Relaxed point defects in Ni8GeSi7 (P-1)

Each is one defect in a periodic cell, named by the atoms that it adds and removes. Nearby atoms may have rearranged, and its site needn't be the most stable one. Unless it was free, the lattice is the bulk crystal's, which may come from another functional.

One interstitial Be atom (BeGe4Ni32Si28), relaxed in r2SCAN with the lattice free:
65
Lattice="-4.0984 3.8226 -6.7266 8.1947 -7.6405 0.0071 -7.0511 -7.5896 0.0014" pbc="T T T"
Ni -5.011 1.253 -5.952
Si -2.654 -10.421 -5.88
Ni -5.782 -8.722 -5.915
Si -2.293 -7.233 -5.891
Si 0.981 -6.812 -5.884
Si -6.76 -6.581 -5.893
Ni -4.495 -6.349 -5.936
Ni -2.256 -4.951 -5.894
Ni -9.844 -4.935 -5.902
Be -0.091 -4.924 -5.878
Si -6.375 -3.482 -5.892
Si 1.42 -3.334 -5.89
Si -3.211 -2.802 -5.889
Ni -0.933 -2.657 -5.876
Ni -8.587 -2.599 -5.875
Ni -6.325 -1.23 -5.918
Si -2.789 0.371 -5.898
Ni 1.521 -5.048 -4.3
Ni -4.791 -2.682 -4.251
Ni -1.967 -8.807 -4.213
Si 0.267 -8.633 -4.211
Ge -4.238 -7.938 -4.197
Ni -0.713 -6.426 -4.245
Ni -6.083 -5.041 -4.231
Si -3.818 -4.808 -4.19
Si 3.808 -4.807 -4.229
Si -8.318 -4.172 -4.222
Ni 2.841 -2.673 -4.201
Ni -2.518 -1.214 -4.197
Si -0.283 -1.012 -4.193
Ge -4.784 -0.362 -4.234
Ni -1.294 1.148 -4.2
Si -0.844 -4.114 -4.037
Ni 3.119 -6.335 -2.559
Ni -1.65 -12.566 -2.537
Ge 1.87 -11.073 -2.502
Si -2.649 -10.42 -2.523
Ni -0.416 -10.214 -2.538
Ni 1.817 -8.758 -2.531
Ni -5.777 -8.714 -2.472
Si 5.374 -7.253 -2.509
Si -2.241 -7.235 -2.522
Si -6.746 -6.586 -2.527
Si 0.852 -6.599 -2.539
Ni -4.49 -6.357 -2.47
Ni -2.257 -4.974 -2.471
Ge 1.277 -3.457 -2.528
Si -3.255 -2.788 -2.513
Ni -1.014 -2.561 -2.431
Si 3.32 -7.927 -1.013
Ni -1.989 -8.822 -0.871
Si 0.267 -8.604 -0.861
Ni 6.903 -6.453 -0.868
Ni 2.097 -12.665 -0.775
Si -0.128 -11.773 -0.847
Ni 3.414 -10.237 -0.762
Ni 5.605 -8.821 -0.801
Si -4.196 -7.97 -0.838
Ni -0.724 -6.471 -0.831
Ni 1.548 -5.07 -0.806
Si -3.849 -4.808 -0.819
Si 3.8 -4.824 -0.845
Si -0.672 -4.21 -0.815
Ni 2.828 -2.655 -0.829
Si -0.306 -0.952 -0.831
